Relaxed surfaces of Ga4SnAs2Te (I-42m)

Miller indices refer to the conventional cell with roughly a = 5.9 Å, c = 11.8 Å. A slab's termination, or an adsorbate's site, needn't be the most stable one. Unless it was free, the lattice is the bulk crystal's, which may come from another functional.

A (110) slab (6 As, 12 Ga, 3 Sn and 3 Te atoms), relaxed in r2SCAN+rVV10 with the first 8 atoms held:
24
Lattice="7.275 0 0 -2.5067 6.8295 0 0 0 24.7749" pbc="T T F"
Te 0 0 11.305
Ga -0.083 2.699 11.305
Sn 2.384 3.415 11.305
Ga 2.206 5.977 11.305
Ga 3.707 2.491 13.304
As 3.638 0 13.387
As -1.253 3.415 13.387
Ga -1.184 5.906 13.47
Sn -2.27 6.664 6.536
Te 2.423 3.388 7.016
Ga 0.133 2.186 7.707
Ga 2.762 5.951 7.707
Ga -1.255 5.955 8.944
As 3.609 0.018 9.261
Ga 3.683 2.508 9.253
As 5.995 3.435 9.261
Sn 7.241 0.024 15.472
Ga -0.189 2.587 15.471
Te 2.392 3.409 15.539
Ga 2.274 6.116 15.471
Ga -0.949 5.742 17.142
Ga 4.16 2.175 17.163
As -1.025 3.335 17.673
As 1.284 6.643 17.673

A (102) slab (10 As, 20 Ga, 5 Sn and 5 Te atoms), relaxed in r2SCAN+rVV10:
40
Lattice="5.8897 0 0 0 16.7655 0 0 0 22.917" pbc="T T F"
Sn 0.234 12.772 6.65
Te 0.017 4.338 7.142
As 0.077 8.299 7.13
As 0.042 16.744 7.131
Ga 5.004 10.54 7.554
Ga 4.636 14.719 7.699
Ga 4.757 1.965 7.791
Ga 4.602 6.485 7.925
Te 2.847 10.582 9.239
Ga 1.179 12.817 9.171
Ga 1.418 16.752 9.17
Ga 1.308 8.34 9.291
Sn 2.766 2.18 9.375
As 2.808 14.714 9.353
Ga 1.338 4.324 9.528
As 2.782 6.346 9.505
As 5.768 12.682 11.356
Ga 4.225 14.642 11.399
Te 5.787 0.106 11.459
Ga 4.225 2.336 11.518
Ga 4.362 6.343 11.451
Sn 5.816 8.489 11.459
Ga 4.362 10.636 11.466
As 5.768 4.296 11.561
As 2.782 10.633 13.412
Ga 1.338 12.654 13.389
Sn 2.766 14.799 13.542
As 2.808 2.264 13.564
Ga 1.308 8.638 13.626
Ga 1.418 0.226 13.747
Ga 1.179 4.162 13.746
Te 2.847 6.396 13.678
Ga 4.602 10.493 14.992
Ga 4.757 15.014 15.126
Ga 4.636 2.26 15.218
Ga 5.004 6.438 15.363
As 0.042 0.234 15.786
As 0.077 8.679 15.787
Te 0.017 12.641 15.775
Sn 0.234 4.206 16.267

A (103) slab (16 As, 32 Ga, 8 Sn and 8 Te atoms), relaxed in r2SCAN+rVV10:
64
Lattice="5.8897 0 0 0 21.3196 0 0 0 27.4631" pbc="T T F"
Sn 5.295 20.808 7.083
As 5.872 3.985 7.791
As 3.299 14.518 7.801
Ga 4.607 1.886 8.084
Te 5.739 8.427 8.573
Ga 2.392 12.349 8.553
Te 3.13 19.067 8.628
Ga 4.704 5.882 8.784
Ga 2.103 16.405 8.773
Ga 1.14 20.997 9.157
Ga 4.112 10.52 9.321
As 2.71 1.605 9.615
As 0.135 12.182 9.606
Ga 4.801 14.329 9.743
Ga 1.386 3.681 9.794
Sn 2.698 5.833 10.401
Sn 0.088 16.539 10.432
Ga 1.256 7.959 10.857
Ga 4.434 18.59 10.92
As 2.83 9.844 11.337
As 5.836 20.556 11.299
Ga 4.228 1.143 11.573
Ga 1.413 11.826 11.714
Te 5.723 3.371 12.039
Te 3.055 14.017 12.007
Ga 4.153 5.535 12.559
Ga 1.484 16.141 12.587
As 5.737 7.433 12.879
As 2.979 18.105 12.895
Ga 4.353 9.447 13.25
Ga 1.497 20.11 13.184
Sn 2.839 0.904 13.706
Sn 5.784 11.55 13.757
Ga 1.408 3.008 14.213
Ga 4.441 13.664 14.279
As 2.793 5.022 14.584
As 0.034 15.669 14.569
Ga 1.208 6.92 14.904
Ga 4.429 17.633 14.876
Te 2.778 9.084 15.424
Te 0.11 19.757 15.456
Ga 4.357 0.628 15.749
Ga 1.283 11.311 15.89
As 5.775 2.61 16.126
As 2.891 13.218 16.164
Ga 1.489 15.184 16.543
Ga 4.201 4.496 16.606
Sn 3.032 17.234 17.031
Sn 5.643 6.621 17.062
Ga 4.331 8.773 17.669
Ga 1.856 19.445 17.72
As 5.654 10.85 17.848
As 3.08 0.272 17.857
Ga 1.167 1.934 18.142
Ga 4.085 12.777 18.306
Ga 1.759 6.572 18.679
Ga 5.048 17.369 18.69
Te 0.185 14.707 18.835
Ga 5.337 0.105 18.91
Te 2.794 4.027 18.89
Ga 1.662 10.568 19.379
As 2.928 8.47 19.672
As 0.354 19.256 19.662
Sn 2.35 12.966 20.38

A (001) slab (12 As, 24 Ga, 6 Sn and 6 Te atoms), relaxed in r2SCAN+rVV10 with the first 28 atoms held:
48
Lattice="5.8897 0 0 0 11.7795 0 0 0 32.175" pbc="T T F"
Ga 1.531 1.531 11.492
Ga 4.358 4.358 11.492
Ga 1.531 7.421 11.492
Ga 4.358 10.248 11.492
Te 0 0 13.105
Sn 2.945 2.945 13.105
Te 0 5.89 13.105
Sn 2.945 8.835 13.105
Ga 4.358 1.531 14.718
Ga 1.531 4.358 14.718
Ga 4.358 7.421 14.718
Ga 1.531 10.248 14.718
As 2.945 0 16.087
As 0 2.945 16.087
As 2.945 5.89 16.087
As 0 8.835 16.087
Ga 1.414 1.414 17.457
Ga 4.476 4.476 17.457
Ga 1.414 7.303 17.457
Ga 4.476 10.366 17.457
Sn 0 0 19.07
Te 2.945 2.945 19.07
Sn 0 5.89 19.07
Te 2.945 8.835 19.07
Ga 4.476 1.414 20.683
Ga 1.414 4.476 20.683
Ga 4.476 7.303 20.683
Ga 1.414 10.366 20.683
Sn 5.53 11.205 6.831
Te 3.508 8.986 7.187
Ga 1.495 10.291 8.621
Ga 4.763 0.99 8.886
Ga 4.592 7.307 8.952
Ga 0.594 5.284 9.079
As 5.872 2.967 10.013
As 2.89 5.874 10.057
As 2.876 11.762 10.121
As 0.107 8.871 10.188
As 2.838 5.926 21.987
As 0.055 2.929 22.118
As 0.07 8.816 22.054
As 2.964 0.021 22.163
Ga 2.35 2.336 23.097
Ga 4.241 4.36 23.224
Ga 4.072 9.824 23.29
Ga 1.449 7.344 23.554
Te 5.326 6.04 24.989
Sn 3.304 8.259 25.345
